Relaxed structures from a DFT study of these cases:
- Al vacancy in Al2Ti (Cmmm)
- Ti vacancy in Al2Ti (Cmmm)
- interstitial Al in Al2Ti (Cmmm)
- interstitial Ti in Al2Ti (Cmmm)
- Al on Ti's site in Al2Ti (Cmmm)
- Ti on Al's site in Al2Ti (Cmmm)

They can include metastable forms and reference structures, such as a clean host or a free molecule. Learned potentials proposed many of the starting structures, and made any amorphous part.

A periodic cell (Al143Ti73, net moment 2 μB), relaxed in r2SCAN:
216
Lattice="-11.747 0 11.9692 11.747 0 11.9692 -11.747 12.0779 0" pbc="T T T"
Ti 0 0 1.995
Al -1.942 2.073 1.995
Al -3.912 3.95 1.995
Al -5.874 6.039 1.995
Al -7.835 8.128 1.995
Al -9.805 10.005 1.995
Al -1.958 0 3.977
Al 1.958 0 3.977
Ti -3.93 1.898 3.993
Ti 0 1.926 3.996
Ti -5.872 4.148 3.99
Ti -1.962 4.16 3.989
Al -7.83 6.035 3.99
Al -3.917 6.043 3.99
Ti -9.785 7.918 3.989
Ti -5.875 7.93 3.99
Ti -11.747 10.152 3.996
Ti -7.817 10.18 3.993
Al -3.916 0 5.98
Al 0 0 5.98
Al 3.916 0 5.98
Al -5.877 2.083 5.987
Al -1.965 2.083 5.982
Al 1.965 2.083 5.982
Al -7.832 3.955 5.987
Al -3.919 3.958 5.987
Al 0 3.966 5.988
Al -9.789 6.034 5.986
Al -5.874 6.039 5.985
Al -1.958 6.044 5.986
Al -11.747 8.112 5.988
Al -7.828 8.12 5.987
Al -3.915 8.123 5.987
Al -13.712 9.995 5.982
Al -9.782 9.995 5.982
Al -5.87 9.995 5.987
Al -5.874 0 7.979
Al -1.958 0 7.978
Al 1.958 0 7.978
Al 5.874 0 7.979
Ti -7.831 1.888 7.983
Ti -3.916 1.888 7.976
Ti 0 1.888 7.978
Ti 3.916 1.888 7.976
Ti -9.789 4.149 7.983
Ti -1.958 4.149 7.976
Ti 1.958 4.149 7.976
Ti -5.874 4.15 7.979
Al -11.747 6.039 7.979
Al -7.831 6.039 7.979
Al -3.916 6.039 7.979
Al 0 6.039 7.979
Ti -13.705 7.929 7.976
Ti -9.789 7.929 7.976
Ti -5.874 7.928 7.979
Ti -1.958 7.929 7.983
Ti -15.663 10.19 7.976
Ti -11.747 10.19 7.978
Ti -7.831 10.19 7.976
Ti -3.916 10.19 7.983
Al -7.831 0 9.979
Al -3.914 0 9.973
Al 0 0 9.973
Al 3.914 0 9.973
Al 7.831 0 9.979
Al -9.782 2.083 9.977
Al -5.87 2.083 9.972
Al -1.957 2.083 9.972
Al 1.957 2.083 9.972
Al 5.87 2.083 9.972
Al -11.747 3.966 9.971
Al -7.828 3.958 9.972
Al -3.915 3.955 9.972
Al 0 3.953 9.971
Al 3.915 3.955 9.972
Al -13.706 6.044 9.973
Al -9.789 6.044 9.973
Al -5.874 6.039 9.974
Al -1.958 6.034 9.973
Al 1.958 6.034 9.973
Al -15.662 8.123 9.972
Al -11.747 8.125 9.971
Al -7.832 8.123 9.972
Al -3.919 8.12 9.972
Al 0 8.112 9.971
Al -17.617 9.995 9.972
Al -13.704 9.995 9.972
Al -9.79 9.995 9.972
Al -5.877 9.995 9.972
Al -1.965 9.995 9.977
Al -9.789 0 11.982
Al -5.869 0 11.971
Al -1.956 0 11.968
Al 1.956 0 11.968
Al 5.869 0 11.971
Al 9.789 0 11.982
Ti -11.747 1.926 11.963
Ti -7.817 1.898 11.966
Ti -3.912 1.89 11.969
Ti 0 1.889 11.968
Ti 3.912 1.89 11.969
Ti 7.817 1.898 11.966
Ti -5.875 4.148 11.969
Ti -1.958 4.144 11.969
Ti 1.958 4.144 11.969
Ti 5.875 4.148 11.969
Ti -13.709 4.16 11.97
Ti -9.785 4.16 11.97
Al -15.664 6.043 11.969
Al -11.747 6.045 11.97
Al -7.83 6.043 11.969
Al -3.917 6.035 11.969
Al 0 6.033 11.97
Al 3.917 6.035 11.969
Ti -17.622 7.93 11.969
Ti -13.705 7.934 11.969
Ti -9.789 7.934 11.969
Ti -5.872 7.93 11.969
Ti -1.962 7.918 11.97
Ti 1.962 7.918 11.97
Ti -19.564 10.18 11.966
Ti -15.659 10.188 11.969
Ti -11.747 10.189 11.968
Ti -7.835 10.188 11.969
Ti -3.93 10.18 11.966
Ti 0 10.152 11.963
Al -7.833 0 13.964
Al -3.911 0 13.964
Al 0 0 13.964
Al 3.911 0 13.964
Al 7.833 0 13.964
Al -9.805 2.073 13.964
Al -5.867 2.081 13.964
Al -1.956 2.081 13.964
Al 1.956 2.081 13.964
Al 5.867 2.081 13.964
Al -11.747 3.948 13.964
Al -7.835 3.95 13.964
Al 0 3.949 13.964
Al -3.915 3.954 13.964
Al 3.915 3.954 13.964
Al -13.701 6.045 13.964
Al -9.793 6.045 13.964
Al -5.874 6.039 13.964
Al -1.954 6.032 13.964
Al 1.954 6.032 13.964
Al -15.662 8.124 13.964
Al -11.747 8.128 13.964
Al -7.832 8.124 13.964
Al -3.912 8.128 13.964
Al 0 8.13 13.964
Al -17.614 9.997 13.964
Al -13.703 9.997 13.964
Al -9.791 9.997 13.964
Al -5.88 9.997 13.964
Al -1.942 10.005 13.964
Al -5.869 0 15.958
Al -1.956 0 15.96
Al 1.956 0 15.96
Al 5.869 0 15.958
Ti -7.817 1.898 15.963
Ti -3.912 1.89 15.96
Ti 0 1.889 15.961
Ti 3.912 1.89 15.96
Ti -5.875 4.148 15.959
Ti -1.958 4.144 15.96
Ti 1.958 4.144 15.96
Ti -9.785 4.16 15.958
Al -11.747 6.045 15.958
Al -7.83 6.043 15.959
Al -3.917 6.035 15.959
Al 0 6.033 15.958
Ti -13.705 7.934 15.96
Ti -9.789 7.934 15.96
Ti -5.872 7.93 15.959
Ti -1.962 7.918 15.958
Ti -15.659 10.188 15.96
Ti -11.747 10.189 15.961
Ti -7.835 10.188 15.96
Ti -3.93 10.18 15.963
Al -3.914 0 17.955
Al 0 0 17.956
Al 3.914 0 17.955
Al -5.87 2.083 17.956
Al -1.957 2.083 17.957
Al 1.957 2.083 17.957
Al -7.828 3.958 17.956
Al -3.915 3.955 17.956
Al 0 3.953 17.957
Al -9.789 6.044 17.955
Al -5.874 6.039 17.955
Al -1.958 6.034 17.955
Al -11.747 8.125 17.957
Al -7.832 8.123 17.956
Al -3.919 8.12 17.956
Al -13.704 9.995 17.957
Al -9.79 9.995 17.957
Al -5.877 9.995 17.956
Ti -5.874 4.15 19.949
Al -7.831 6.039 19.949
Al -3.916 6.039 19.949
Ti -5.874 7.928 19.949
Al -1.958 0 19.95
Al 1.958 0 19.95
Ti -3.916 1.888 19.953
Ti 0 1.888 19.95
Ti -1.958 4.149 19.953
Ti -9.789 7.929 19.953
Ti -11.747 10.19 19.95
Ti -7.831 10.19 19.953
Al 0 0 21.948
Al -1.965 2.083 21.946
Al -3.919 3.958 21.941
Al -5.874 6.039 21.943
Al -7.828 8.12 21.941
Al -9.782 9.995 21.946

A periodic cell (Al143Ti73), relaxed in r2SCAN:
216
Lattice="-11.747 0 11.9692 11.747 0 11.9692 -11.747 12.0779 0" pbc="T T T"
Al -1.955 2.079 1.995
Al -3.913 3.953 1.995
Al -5.873 6.04 1.995
Al -7.818 8.128 1.995
Ti -9.789 10.011 1.995
Al -11.736 12.071 1.995
Al -1.963 0.007 3.985
Ti -3.916 1.89 3.988
Ti -0.005 1.904 3.999
Ti -5.871 4.145 3.988
Ti -1.953 4.146 3.992
Al -7.822 6.039 3.98
Al -3.909 6.033 3.992
Ti -9.789 7.94 3.963
Ti -5.852 7.92 3.995
Ti -11.77 10.178 4.001
Ti -7.808 10.178 4.001
Al -9.789 12.06 3.967
Al -3.918 0.001 5.984
Al 0.007 0.003 5.981
Al 3.909 0.003 5.981
Al -5.875 2.083 5.986
Al -1.958 2.085 5.988
Al 1.958 2.085 5.986
Al -7.83 3.956 5.981
Al -3.914 3.954 5.986
Al 0.002 3.958 5.991
Al -9.789 6.05 5.973
Al -5.871 6.036 5.984
Al -1.955 6.038 5.988
Al -11.752 8.118 5.989
Al -7.827 8.118 5.989
Al -3.91 8.123 5.987
Al -13.709 9.998 5.985
Al -9.789 9.99 5.976
Al -5.87 9.998 5.985
Al -5.875 0 7.98
Al -1.956 0 7.979
Al 1.958 0.001 7.978
Al 5.872 0 7.979
Ti -7.834 1.891 7.983
Ti -3.916 1.889 7.979
Ti 0.003 1.891 7.976
Ti 3.913 1.891 7.976
Ti -5.875 4.15 7.976
Ti -1.957 4.15 7.983
Ti -9.789 4.153 7.97
Ti 1.958 4.153 7.989
Al -11.747 6.041 7.974
Al -7.831 6.041 7.974
Al -3.916 6.038 7.979
Al 0 6.041 7.985
Ti -13.707 7.931 7.977
Ti -9.789 7.931 7.981
Ti -5.871 7.931 7.977
Ti -1.96 7.931 7.982
Ti -15.663 10.191 7.979
Ti -11.742 10.188 7.977
Ti -7.836 10.188 7.977
Ti -3.916 10.191 7.979
Al -7.838 0.003 9.978
Al -3.913 0.001 9.975
Al 0.002 0.001 9.973
Al 3.914 0.001 9.973
Al 7.829 0.001 9.975
Al -9.789 2.085 9.973
Al -5.873 2.085 9.971
Al -1.957 2.083 9.973
Al 1.958 2.084 9.974
Al 5.872 2.083 9.973
Al -11.745 3.958 9.968
Al -7.833 3.958 9.968
Al -3.917 3.954 9.973
Al -0.001 3.956 9.978
Al 3.917 3.956 9.978
Al -13.702 6.038 9.971
Al -9.789 6.04 9.97
Al -5.877 6.038 9.971
Al -1.961 6.036 9.975
Al 1.958 6.05 9.986
Al -15.657 8.123 9.972
Al -11.747 8.123 9.972
Al -7.831 8.123 9.972
Al -3.921 8.123 9.972
Al -0.005 8.118 9.97
Al -17.617 9.998 9.974
Al -13.703 9.995 9.972
Al -9.789 9.994 9.974
Al -5.875 9.995 9.972
Al -1.962 9.998 9.974
Al -5.868 0.007 11.974
Al -1.956 0 11.969
Al 5.872 0 11.969
Al 9.784 0.007 11.974
Ti -11.752 1.904 11.96
Ti -7.827 1.904 11.96
Ti -3.916 1.89 11.971
Ti 0.001 1.888 11.971
Ti 3.915 1.888 11.971
Ti 7.831 1.89 11.971
Ti -13.7 4.146 11.967
Ti -5.878 4.146 11.967
Ti -1.96 4.145 11.971
Ti 1.958 4.149 11.97
Ti 5.876 4.145 11.971
Ti -9.789 4.154 11.964
Al -15.656 6.033 11.967
Al -11.746 6.039 11.967
Al -7.833 6.039 11.967
Al -3.923 6.033 11.967
Al -0.009 6.039 11.979
Al 3.925 6.039 11.979
Ti -17.599 7.92 11.964
Ti -13.702 7.928 11.968
Ti -9.789 7.928 11.966
Ti -5.876 7.928 11.968
Ti -1.979 7.92 11.964
Ti 1.958 7.94 11.996
Ti -19.555 10.178 11.958
Ti -15.66 10.187 11.972
Ti -11.746 10.187 11.968
Ti -7.832 10.187 11.968
Ti -3.919 10.187 11.972
Ti -0.023 10.178 11.958
Al -21.536 12.06 11.992
Al -9.789 12.076 11.969
Al -3.91 0.001 13.964
Al 7.826 0.001 13.964
Al -9.789 2.081 13.964
Al -5.877 2.079 13.964
Al -1.958 2.082 13.964
Al 1.958 2.081 13.964
Al 5.874 2.082 13.964
Al -11.742 3.958 13.964
Al -7.836 3.958 13.964
Al -3.918 3.953 13.964
Al 0 3.951 13.964
Al 3.916 3.951 13.964
Al -13.7 6.036 13.964
Al -9.789 6.041 13.964
Al -5.879 6.036 13.964
Al -1.959 6.04 13.964
Al 1.958 6.027 13.964
Al -15.654 8.12 13.964
Al -11.745 8.123 13.964
Al -7.833 8.123 13.964
Al -3.924 8.12 13.964
Al -0.014 8.128 13.964
Al -17.616 9.989 13.964
Al -13.701 9.993 13.964
Al -9.789 9.993 13.964
Al -5.878 9.993 13.964
Al -1.962 9.989 13.964
Al -19.589 12.071 13.964
Al -11.746 12.076 13.964
Al -7.833 12.076 13.964
Al -0.009 6.039 15.949
Al -5.868 0.007 15.955
Al -1.956 0 15.96
Al 5.872 0 15.96
Ti -7.827 1.904 15.968
Ti -3.916 1.89 15.958
Ti 0.001 1.888 15.957
Ti 3.915 1.888 15.957
Ti -5.878 4.146 15.961
Ti -1.96 4.145 15.958
Ti 1.958 4.149 15.958
Ti -9.789 4.154 15.964
Al -11.746 6.039 15.961
Al -7.833 6.039 15.961
Al -3.923 6.033 15.961
Ti -13.702 7.928 15.96
Ti -9.789 7.928 15.962
Ti -5.876 7.928 15.96
Ti -1.979 7.92 15.965
Ti -15.66 10.187 15.956
Ti -11.746 10.187 15.96
Ti -7.832 10.187 15.96
Ti -3.919 10.187 15.956
Al -9.789 12.076 15.959
Al -0.001 3.956 17.95
Al -3.913 0.001 17.953
Al 0.002 0.001 17.955
Al 3.914 0.001 17.955
Al -5.873 2.085 17.957
Al -1.957 2.083 17.955
Al 1.958 2.084 17.954
Al -7.833 3.958 17.96
Al -3.917 3.954 17.955
Al -9.789 6.04 17.959
Al -5.877 6.038 17.957
Al -1.961 6.036 17.954
Al -11.747 8.123 17.957
Al -7.831 8.123 17.957
Al -3.921 8.123 17.956
Al -13.703 9.995 17.956
Al -9.789 9.994 17.954
Al -5.875 9.995 17.956
Al -1.956 0 19.949
Ti -3.916 1.889 19.949
Ti -1.957 4.15 19.946
Al -3.916 6.038 19.949
Ti -9.789 7.931 19.947
Al 1.958 0.001 19.95
Ti 0.003 1.891 19.952
Ti -5.875 4.15 19.952
Al -7.831 6.041 19.954
Ti -5.871 7.931 19.952
Ti -11.742 10.188 19.951
Ti -7.836 10.188 19.951
Al 0.007 0.003 21.947
Al -1.958 2.085 21.94
Al -3.914 3.954 21.942
Al -5.871 6.036 21.944
Al -7.827 8.118 21.939
Al -9.789 9.99 21.953

A periodic cell (Al145Ti71), relaxed in r2SCAN:
216
Lattice="-11.747 0 11.9692 11.747 0 11.9692 -11.747 12.0779 0" pbc="T T T"
Al -0.004 0.001 1.992
Al -1.958 2.08 1.994
Al -3.914 3.953 1.996
Al -5.874 6.047 1.991
Al -7.826 8.116 2.014
Al -9.789 10.017 2.037
Al 1.958 0.006 3.989
Ti -3.913 1.889 3.99
Ti -0.003 1.891 3.991
Ti -1.958 4.144 3.987
Ti -5.882 4.156 3.98
Al -7.832 6.043 3.988
Al -3.913 6.034 3.99
Ti -9.789 7.923 4.034
Ti -5.86 7.927 4.001
Ti -11.745 10.179 3.978
Ti -7.834 10.179 3.978
Al -13.705 12.075 3.988
Al -3.916 0.001 5.985
Al 0 -0.001 5.983
Al 3.916 -0.001 5.983
Al -5.873 2.085 5.983
Al -1.958 2.085 5.987
Al 1.958 2.085 5.985
Al -7.831 3.954 5.984
Al -3.916 3.954 5.985
Al -0.001 3.954 5.985
Al -9.789 6.031 5.99
Al -5.873 6.033 5.986
Al -1.959 6.033 5.984
Al -11.754 8.122 5.99
Al -7.825 8.122 5.99
Al -3.916 8.122 5.985
Al -13.705 9.995 5.986
Al -9.789 9.994 5.987
Al -5.874 9.995 5.986
Al -1.957 0.002 7.98
Al 1.958 0.002 7.977
Al 5.873 0.002 7.98
Ti -7.828 1.891 7.979
Ti -3.918 1.889 7.979
Ti 0.001 1.891 7.977
Ti 3.915 1.891 7.977
Ti -9.789 4.149 7.98
Ti -5.874 4.144 7.982
Ti -1.949 4.156 7.99
Ti 1.958 4.152 7.98
Al -11.748 6.036 7.981
Al -7.831 6.036 7.981
Al -3.918 6.034 7.98
Al 0.001 6.043 7.981
Ti -13.705 7.927 7.977
Ti -9.789 7.928 7.972
Ti -5.873 7.927 7.977
Ti -1.971 7.927 7.968
Ti -15.66 10.189 7.977
Ti -11.746 10.191 7.981
Ti -7.832 10.191 7.981
Ti -3.918 10.189 7.977
Al -17.62 12.075 7.981
Al -7.827 0.001 9.977
Al 0 0.004 9.974
Al 3.915 0.004 9.974
Al -9.789 2.081 9.973
Al -5.873 2.08 9.976
Al -1.956 2.085 9.973
Al 1.958 2.095 9.974
Al 5.871 2.085 9.973
Al -11.746 3.953 9.975
Al -7.832 3.953 9.975
Al -3.917 3.953 9.973
Al 0.003 3.966 9.98
Al 3.913 3.966 9.98
Al -13.702 6.037 9.974
Al -9.789 6.039 9.975
Al -5.876 6.037 9.974
Al -1.957 6.047 9.979
Al 1.958 6.087 9.99
Al -15.656 8.121 9.968
Al -11.746 8.124 9.974
Al -7.832 8.124 9.974
Al -3.922 8.121 9.968
Al -0.005 8.116 9.955
Al -17.617 9.987 9.977
Al -13.702 9.995 9.973
Al -9.789 9.995 9.974
Al -5.876 9.995 9.973
Al -1.961 9.987 9.977
Al -15.663 12.076 9.974
Al -3.916 12.076 9.974
Al -1.956 0.003 11.969
Al 1.958 0.005 11.969
Al 5.872 0.003 11.969
Ti -11.749 1.885 11.969
Ti -7.83 1.885 11.969
Ti -3.916 1.89 11.969
Ti 0.001 1.897 11.969
Ti 3.915 1.897 11.969
Ti 7.831 1.89 11.969
Ti -13.703 4.148 11.969
Ti -9.789 4.146 11.969
Ti -5.875 4.148 11.969
Ti -1.971 4.14 11.969
Ti 5.886 4.14 11.969
Ti 1.958 4.163 11.969
Al -15.659 6.035 11.969
Al -11.746 6.039 11.969
Al -7.833 6.039 11.969
Al -3.919 6.035 11.969
Al -0.001 6.069 11.969
Al 3.917 6.069 11.969
Ti -17.59 7.935 11.969
Ti -13.706 7.927 11.969
Ti -9.789 7.929 11.969
Ti -5.873 7.927 11.969
Ti -1.989 7.935 11.969
Al 1.958 8.156 11.969
Ti -19.598 10.167 11.969
Ti -15.657 10.188 11.969
Ti -11.746 10.191 11.969
Ti -7.833 10.191 11.969
Ti -3.922 10.188 11.969
Ti 0.019 10.167 11.969
Al -21.536 12.069 11.969
Al -17.618 12.072 11.969
Al -1.961 12.072 11.969
Al 1.958 6.087 13.949
Al -7.827 0.001 13.962
Al 0 0.004 13.964
Al 3.915 0.004 13.964
Al -9.789 2.081 13.965
Al -5.873 2.08 13.963
Al -1.956 2.085 13.966
Al 1.958 2.095 13.964
Al 5.871 2.085 13.966
Al -11.746 3.953 13.964
Al -7.832 3.953 13.964
Al -3.917 3.953 13.965
Al 0.003 3.966 13.959
Al 3.913 3.966 13.959
Al -13.702 6.037 13.965
Al -9.789 6.039 13.964
Al -5.876 6.037 13.965
Al -1.957 6.047 13.96
Al -15.656 8.121 13.97
Al -11.746 8.124 13.965
Al -7.832 8.124 13.965
Al -3.922 8.121 13.97
Al -0.005 8.116 13.983
Al -17.617 9.987 13.961
Al -13.702 9.995 13.966
Al -9.789 9.995 13.964
Al -5.876 9.995 13.966
Al -1.961 9.987 13.961
Al -15.663 12.076 13.965
Al -3.916 12.076 13.965
Ti -1.949 4.156 15.949
Al -1.957 0.002 15.958
Al 1.958 0.002 15.961
Al 5.873 0.002 15.958
Ti -7.828 1.891 15.96
Ti -3.918 1.889 15.959
Ti 0.001 1.891 15.962
Ti 3.915 1.891 15.962
Ti -9.789 4.149 15.959
Ti -5.874 4.144 15.956
Ti 1.958 4.152 15.958
Al -11.748 6.036 15.957
Al -7.831 6.036 15.957
Al -3.918 6.034 15.959
Al 0.001 6.043 15.958
Ti -13.705 7.927 15.961
Ti -9.789 7.928 15.966
Ti -5.873 7.927 15.961
Ti -1.971 7.927 15.97
Ti -15.66 10.189 15.961
Ti -11.746 10.191 15.957
Ti -7.832 10.191 15.957
Ti -3.918 10.189 15.961
Al -17.62 12.075 15.957
Al -9.789 6.031 17.948
Al -11.754 8.122 17.949
Al -7.825 8.122 17.949
Al -3.916 0.001 17.954
Al 0 -0.001 17.956
Al 3.916 -0.001 17.956
Al -5.873 2.085 17.956
Al -1.958 2.085 17.952
Al 1.958 2.085 17.954
Al -7.831 3.954 17.955
Al -3.916 3.954 17.954
Al -0.001 3.954 17.953
Al -5.873 6.033 17.953
Al -1.959 6.033 17.955
Al -3.916 8.122 17.954
Al -13.705 9.995 17.953
Al -9.789 9.994 17.952
Al -5.874 9.995 17.953
Al 1.958 0.006 19.949
Ti -3.913 1.889 19.948
Ti -0.003 1.891 19.948
Al -3.913 6.034 19.949
Ti -9.789 7.923 19.905
Ti -5.86 7.927 19.937
Ti -1.958 4.144 19.952
Ti -5.882 4.156 19.959
Al -7.832 6.043 19.95
Ti -11.745 10.179 19.96
Ti -7.834 10.179 19.96
Al -13.705 12.075 19.951
Al -0.004 0.001 21.946
Al -1.958 2.08 21.945
Al -3.914 3.953 21.943
Al -5.874 6.047 21.948
Al -7.826 8.116 21.925
Al -9.789 10.017 21.901
